Relaxed structures from a DFT study of interstitial Hf near the interface of monoclinic HfO2(001) on amorphous SiO2

They can include metastable forms and reference structures, such as a clean host or a free molecule. Learned potentials proposed many of the starting structures, and made any amorphous part.

A periodic cell (Hf101O356Si78, charge -1, net moment 1 μB), relaxed in HSE06:
535
Lattice="11.5873 11.5557 0 -11.3424 11.5557 0 0 0 26.6217" pbc="T T T"
O 2.923 8.567 0.036
O 0.639 15.613 0.048
O -0.986 1.843 0.082
O -3.598 8.811 0.12
O 7.97 8.869 0.097
O 3.442 11.279 0.087
O -0.856 13.349 0.116
O 3.018 20.18 0.051
O 1.238 6.702 0.18
O -7.864 11.333 0.238
O 1.31 18.282 0.198
O 6.244 15.657 0.304
O -5.306 15.757 0.327
O 0.612 9.277 0.488
O 2.898 13.817 0.514
O -1.7 16.829 0.529
O 0.736 20.862 0.486
O -1.874 5.308 0.578
O 5.492 7.091 0.563
O 7.602 11.814 0.621
Hf 3.614 6.668 0.721
Hf 5.721 11.397 0.661
O -8.469 14.056 0.716
O -6.029 6.942 0.796
O -3.986 11.616 0.797
Hf -1.464 9.019 1.01
Hf -5.959 11.455 1.028
Hf 3.635 18.316 0.953
Hf -1.327 20.571 0.953
Hf 0.886 2.218 1.116
Hf -3.747 4.462 1.248
Hf 0.888 13.757 1.222
Hf -3.625 16.002 1.17
Hf -2.321 12.341 1.378
Hf 9.292 12.352 1.387
Hf 4.82 14.713 1.387
Hf -6.682 14.798 1.442
Hf -9.005 10.147 1.469
Hf 2.421 10.051 1.545
Hf 0.136 5.561 1.571
Hf 6.824 7.976 1.624
Hf 0.249 17.129 1.57
Hf -4.656 7.923 1.694
O -10.133 11.865 1.746
O 1.324 11.846 1.78
O 8.424 14.231 1.813
O 3.717 16.427 1.751
O 3.682 5.016 1.897
O -5.673 9.613 1.874
O 5.855 9.722 1.871
O -3.075 14.227 1.851
O -0.824 7.349 2.002
O -0.7 18.906 1.99
O -1.365 10.703 2.393
O 10.146 10.68 2.386
O -5.881 13.027 2.423
O 5.583 12.978 2.356
O -3.599 17.708 2.389
O 0.932 3.771 2.501
O -3.731 6.128 2.49
O -8.167 8.367 2.548
O 1.034 15.326 2.533
O 3.264 8.347 2.557
O -0.616 1.74 2.705
O -2.85 8.65 2.719
O 8.616 8.66 2.698
O -0.515 13.3 2.743
O 3.841 10.938 2.789
O -7.497 10.998 2.78
O -5.009 15.584 2.84
O 6.409 15.55 2.826
O 1.819 17.831 2.797
O 1.589 6.259 2.873
O -1.133 5.103 3.226
O 1.216 9.719 3.244
O 3.66 14.391 3.234
O -0.995 16.676 3.231
O -3.184 12.137 3.333
O 8.281 12.102 3.275
O -7.738 14.463 3.346
O 1.43 21.324 3.266
O 5.865 7.549 3.418
O -5.558 7.56 3.533
Hf 0.33 11.55 3.636
Hf -11.112 11.556 3.62
Hf 2.611 4.657 3.724
Hf -1.96 6.95 3.708
Hf 4.829 9.322 3.719
Hf 7.279 13.826 3.676
Hf -4.18 13.876 3.725
Hf 2.742 16.165 3.684
Hf -1.849 18.519 3.68
Hf -6.631 9.311 3.759
Hf 4.09 12.586 4.026
Hf -0.589 3.332 4.115
Hf 1.767 7.929 4.108
Hf -2.804 10.302 4.094
Hf 8.67 10.29 4.078
Hf -7.376 12.634 4.09
Hf -0.471 14.904 4.149
Hf 1.889 19.506 4.097
Hf -5.143 5.656 4.189
Hf -5.033 17.245 4.152
O -4.82 10.05 4.441
O 2.054 12.328 4.412
O -9.397 12.355 4.411
O -2.602 3.031 4.495
O 4.331 5.39 4.532
O 6.656 10 4.451
O -2.47 14.609 4.52
O 4.443 16.932 4.477
O -0.118 19.13 4.54
O -0.248 7.558 4.573
O 10.55 10.549 5.028
O -0.925 10.551 5.042
O 5.986 12.859 5.026
O 1.3 3.628 5.103
O -3.241 5.922 5.125
O -5.478 12.876 5.072
O 1.433 15.181 5.096
O -3.13 17.486 5.088
O -7.828 8.233 5.154
O 3.643 8.242 5.153
O -0.312 1.459 5.326
O 4.381 10.706 5.339
O -0.191 13.02 5.338
O 2.072 6.071 5.432
O -2.518 8.38 5.374
O -7.095 10.705 5.359
O -4.728 15.331 5.401
O 6.736 15.32 5.384
O 2.185 17.621 5.401
O -2.385 19.934 5.361
O -0.96 4.373 5.947
O 1.362 8.975 5.908
O -3.186 11.277 5.939
O 8.283 11.291 5.909
O 3.721 13.583 5.901
O 1.489 20.517 5.911
O 5.966 6.619 6.035
O -7.749 13.575 5.968
O -0.835 15.94 5.956
O -5.508 6.568 6.064
Hf 1.579 1.74 6.29
Hf -2.966 4.048 6.333
Hf -0.612 8.62 6.335
Hf -5.187 10.963 6.295
Hf 6.284 10.952 6.276
Hf 1.717 13.286 6.276
Hf -2.849 15.618 6.345
Hf -0.485 20.176 6.324
Hf 3.94 6.357 6.381
Hf 4.046 17.906 6.365
Hf 3.106 9.649 6.732
Hf -8.365 9.651 6.742
Hf -1.439 11.972 6.705
Hf 10.027 11.966 6.691
Hf -6.017 14.312 6.74
Hf 5.442 14.297 6.707
Hf 0.766 5.061 6.785
Hf -3.765 7.342 6.786
Hf 0.901 16.62 6.777
Hf -3.638 18.909 6.775
O -9.343 11.436 7.038
O 2.139 11.44 7.042
O -4.762 9.116 7.093
O 6.729 9.129 7.11
O -2.378 13.789 7.13
O 9.095 13.782 7.125
O 4.483 16.078 7.132
O 4.38 4.539 7.167
O -0.151 6.854 7.238
O -0.027 18.411 7.225
O -0.588 10.278 7.643
O -0.462 21.834 7.634
O 1.652 3.356 7.721
O -5.132 12.602 7.675
O 6.333 12.599 7.65
O 1.775 14.907 7.708
O -2.892 5.651 7.767
O -7.467 7.955 7.763
O 4.004 7.966 7.768
O -2.769 17.22 7.755
O 0.102 1.292 7.948
O -6.681 10.52 7.938
O 4.788 10.517 7.925
O 0.227 12.842 7.945
O -2.112 8.191 8.038
O -4.314 15.183 8
O 7.149 15.175 7.987
O 2.575 17.469 8.033
O -1.982 19.75 8.032
O 2.451 5.917 8.052
O 2.004 9.296 8.502
O -2.511 11.638 8.523
O 8.949 11.631 8.509
O 4.408 13.984 8.533
O 2.131 20.856 8.509
O -0.312 4.705 8.619
O -7.042 14 8.57
O -0.185 16.262 8.612
O -4.793 7.036 8.684
O 6.664 7.033 8.673
Hf -5.796 8.805 8.935
Hf 5.671 8.807 8.933
Hf -10.377 11.113 8.87
Hf 1.089 11.108 8.867
Hf -3.431 13.424 8.902
Hf 8.038 13.423 8.891
Hf 3.324 4.213 8.984
Hf 3.45 15.759 8.962
Hf -1.234 6.511 9.067
Hf -1.108 18.067 9.057
Hf 4.829 12.148 9.275
Hf -6.64 12.151 9.292
Hf 0.161 2.895 9.376
Hf -4.36 5.201 9.421
Hf -2.089 9.832 9.356
Hf 9.379 9.832 9.351
Hf 0.284 14.449 9.363
Hf -4.243 16.766 9.43
Hf 2.615 19.107 9.447
Hf 2.488 7.555 9.451
O -4.077 9.543 9.728
O 7.396 9.528 9.738
O -8.639 11.824 9.664
O 2.832 11.809 9.661
O -1.827 2.441 9.867
O 0.525 7.103 9.928
O -1.703 13.992 9.865
O -6.246 16.458 9.873
O 5.221 16.452 9.854
O 0.652 18.656 9.917
O -0.211 10.13 10.201
O 6.712 12.398 10.248
O -0.088 21.688 10.197
O 2.02 3.182 10.318
O -4.754 12.399 10.264
O 2.144 14.735 10.298
O -2.503 5.369 10.385
O -7.038 7.738 10.386
O 4.425 7.74 10.39
O -2.38 16.922 10.373
O -6.328 10.23 10.517
O 5.142 10.23 10.509
O 0.59 12.545 10.541
O -4.007 14.846 10.531
O 7.459 14.847 10.523
O 0.464 0.992 10.553
O 2.832 5.603 10.649
O 2.958 17.156 10.629
O -1.776 7.907 10.745
O -1.648 19.458 10.738
O 2.108 8.834 11.109
O -2.495 10.948 11.142
O 8.974 10.953 11.137
O -7.024 13.167 11.084
O 4.442 13.179 11.057
O 2.235 20.384 11.105
O -0.088 15.427 11.244
O -0.213 3.876 11.258
O -4.747 6.123 11.524
Hf -9.022 12.77 11.531
Hf 2.446 12.768 11.514
O -4.622 17.686 11.525
Hf -2.25 3.635 11.577
Hf 4.713 5.932 11.63
Hf -4.407 10.466 11.603
Hf 7.066 10.46 11.601
Hf -2.126 15.183 11.572
Hf 4.837 17.482 11.617
Hf 0.109 8.247 11.715
Hf 0.238 19.798 11.707
Hf -0.707 11.531 11.826
Hf 10.76 11.528 11.835
Hf -5.214 13.76 11.797
Hf 6.251 13.757 11.783
Hf -7.615 9.467 11.898
Hf 3.85 9.471 11.891
Hf 1.552 4.595 12.043
Hf 1.677 16.148 12.019
O -8.454 11.136 12.341
O 3.023 11.146 12.341
Hf -3.066 7.041 12.408
O -3.952 8.768 12.383
O 7.531 8.771 12.396
Hf -2.932 18.596 12.403
O -6.333 15.42 12.492
O 5.135 15.42 12.482
O 1.455 6.877 12.586
O 1.586 18.424 12.572
O -0.441 9.839 12.712
O -0.315 21.386 12.707
O -1.706 13.205 12.79
O 9.761 13.206 12.792
O 2.665 14.451 12.835
O 2.546 2.896 12.861
O -4.139 12.231 12.881
O 7.327 12.234 12.871
O -7.458 7.707 12.995
O 4.004 7.717 12.997
O -3.724 14.63 13.038
O 7.739 14.631 13.027
O -2.13 4.956 13.084
O -6.019 10.519 13.094
O 5.454 10.518 13.084
O 0.814 12.217 13.145
O -1.998 16.51 13.064
O -0.994 7.078 13.203
O -10.65 12.212 13.165
O -0.855 18.627 13.19
O 3.284 5.4 13.279
O 3.411 16.944 13.267
Si 4.117 14.676 13.533
Si 2.716 6.892 13.592
O -6.554 13.17 13.616
O 4.902 13.17 13.588
Si -3.091 13.264 13.64
Si 8.373 13.267 13.633
Si -7.34 14.674 13.552
O 0.592 16.329 13.641
Si 2.841 18.436 13.586
O 0.458 4.782 13.661
Si -0.894 5.581 13.947
Si -0.76 17.127 13.926
Si -6.306 11.62 14.246
Si 5.156 11.626 14.225
O 1.611 9.841 14.273
O 1.733 21.386 14.28
O -3.428 6.953 14.392
O -3.264 18.484 14.387
Si -10.635 11.286 14.48
Si 0.83 11.297 14.463
O 2.315 7.426 15.069
O -0.671 11.031 15.062
O 10.786 11.012 15.057
O -7.544 11.097 15.098
O 3.926 11.087 15.08
O -7.425 15.104 15.061
O 4.007 15.074 15.05
O 2.434 18.967 15.063
O -3.138 13.241 15.262
O 8.325 13.256 15.256
O -5.192 11.801 15.391
O 6.262 11.833 15.37
O -1.09 5.362 15.545
Si 1.631 8.821 15.542
O -0.958 16.883 15.517
Si 1.751 20.36 15.544
O -2.473 9.113 15.56
O 8.974 9.097 15.58
O -9.84 11.958 15.745
O 1.634 11.986 15.712
Si -3.242 7.689 15.795
Si -3.09 19.2 15.802
O 0.091 8.666 15.977
Si -1.094 9.786 16.018
O 0.209 20.206 15.978
Si -0.98 21.324 16.018
Si -4.438 12.942 16.234
Si 7.012 12.972 16.215
Si -8.564 11.139 16.332
Si 2.9 11.158 16.304
O -5.337 14.288 16.442
O 6.127 14.329 16.414
O 6.81 7.812 16.486
O -4.671 7.964 16.476
Si -6.723 15.141 16.502
Si 4.73 15.166 16.476
O -8.987 9.599 16.684
O 2.469 9.627 16.682
O 4.804 5.15 16.825
O 4.892 16.746 16.75
O -2.45 6.888 16.991
O -2.251 18.435 16.988
Si -1.231 5.837 17.082
Si -1.056 17.356 17.054
O -1.223 10.339 17.512
O 10.246 10.333 17.508
O -7.812 14.515 17.503
O 3.671 14.559 17.521
O 0.344 18.03 17.503
O 0.142 6.547 17.554
O 4.561 7.723 17.611
O -7.938 11.879 17.612
O 3.517 11.918 17.573
O -6.862 7.725 17.705
O -4.1 12.339 17.691
O 7.321 12.368 17.679
Si 6.061 8.344 17.794
O 6.314 9.933 17.802
Si 4.195 6.17 17.933
Si -5.367 8.363 17.859
Si 4.363 17.714 17.942
O -5.191 9.951 18.019
O 2.611 5.994 18.087
O -1.469 4.692 18.248
O -1.302 16.203 18.205
O 2.794 17.556 18.186
Si -8.245 13.264 18.409
Si 3.204 13.289 18.383
O 1.523 1.728 18.736
Si 7.02 11.1 18.672
O 1.634 13.331 18.725
Si 1.199 6.369 18.752
Si -4.406 11.149 18.775
Si 1.338 17.902 18.761
Si -1.376 10.611 19.081
Si 10.049 10.607 19.069
O -4.784 7.706 19.236
O 5.181 17.189 19.23
O 4.928 5.745 19.302
O 6.545 7.815 19.257
O 8.45 10.716 19.342
O -2.966 10.723 19.396
O -0.568 11.953 19.441
O 10.855 11.952 19.435
O 1.341 7.734 19.583
O 1.382 19.276 19.584
Si -0.757 4.394 19.71
O 0.648 5.202 19.723
O 4.111 13.312 19.701
O -7.321 13.359 19.715
Si -0.632 15.943 19.692
O 0.786 16.727 19.718
O 5.928 11.384 19.822
Si 0.382 1.478 19.86
O -0.692 9.407 19.926
Si 0.522 13.052 19.875
O -0.643 20.957 19.935
O -0.443 2.847 20
O -5.403 11.581 19.958
O -0.326 14.404 20.049
Si -5.295 6.427 20.079
Si 6.067 6.534 20.124
O -3.986 17.162 20.332
O -4.049 5.472 20.382
O -9.693 10.113 20.417
O 1.846 10.132 20.435
Si 0.756 8.924 20.476
Si 0.804 20.465 20.48
Si 4.956 12.343 20.667
Si -6.521 12.424 20.76
O -1.57 16.493 20.885
O -1.657 4.861 20.976
O -10.182 12.541 21.212
O 1.327 12.552 21.212
O -7.694 11.514 21.444
O -6.03 6.79 21.487
O 5.368 6.906 21.548
Si -9.286 11.211 21.547
O 3.824 11.547 21.539
O 5.998 13.241 21.495
Si -3.045 16.597 21.515
Si -3.122 4.993 21.613
Si 2.224 11.231 21.576
O -5.667 13.329 21.777
O 0.601 8.461 22.023
O -3.576 15.125 21.974
O 5.341 15.711 21.959
O -6.026 15.872 21.957
O 0.655 20.011 22.03
O 7.872 15.122 22.164
Si 6.37 14.528 22.37
Si -5.076 14.667 22.462
Si 4.986 5.746 22.625
Si 5.123 17.205 22.551
O -3.097 17.688 22.735
O -3.18 6.127 22.791
O -9.749 10.574 22.984
O 1.772 10.575 23.007
O 3.482 5.665 23.123
O 3.632 17.329 23.089
Si 0.813 9.293 23.391
Si 0.868 20.864 23.389
O -5.513 5.762 23.853
O 5.912 5.96 23.927
O 6.152 13.999 23.891
O -0.557 21.354 23.943
Si -4.138 6.54 24.047
O -0.604 9.774 23.96
Si -3.976 18.164 24.024
O -5.087 14.512 24.052
O 1.401 4.987 24.228
O 7.196 8.192 24.241
Si -5.591 11.458 24.154
O -7.166 11.905 24.212
O -4.423 8.107 24.263
O -1.19 12.195 24.327
O 10.307 12.255 24.306
O -0.403 3.062 24.358
Si 2.986 4.825 24.434
O -0.123 14.5 24.419
O 1.796 16.217 24.359
O -3.086 10.239 24.467
O 8.31 10.453 24.489
O -8.027 14.805 24.528
O 1.386 8.358 24.574
O 3.631 12.939 24.587
Si 3.312 16.695 24.557
O 1.458 19.934 24.57
O -1.002 5.515 24.747
Si -1.597 10.699 24.803
Si 9.845 10.784 24.79
O -0.669 17.015 24.752
Si 4.901 13.947 24.891
O 4.222 15.398 24.913
Si 0.15 4.432 25.009
Si 0.423 15.88 25.063
Si -0.382 1.691 25.176
Si -0.268 13.133 25.219
Si -4.153 9.337 25.285
Si 7.317 9.438 25.278
Si -4.612 13.508 25.307
O -3.23 17.573 25.347
O -3.467 6.037 25.441
O -5.474 10.278 25.513
Hf -8.076 13.053 25.491
O 1.161 1.356 25.608
O 3.508 5.601 25.741
O 5.973 10.206 25.687
O 1.24 12.604 25.684
O 3.57 17.734 25.706
Si -1.903 6.23 25.847
Si -1.674 17.742 25.783
O -1.397 7.724 26.043
Si 2.875 12.609 25.987
O -1.199 19.244 26.006
Si 1.401 8.186 26.175
Si 1.515 19.759 26.172
O -1.503 10.728 26.421
O 10.002 10.763 26.408
O -6.111 13.316 26.372
O 5.315 13.347 26.357
O 0.466 4.126 26.6
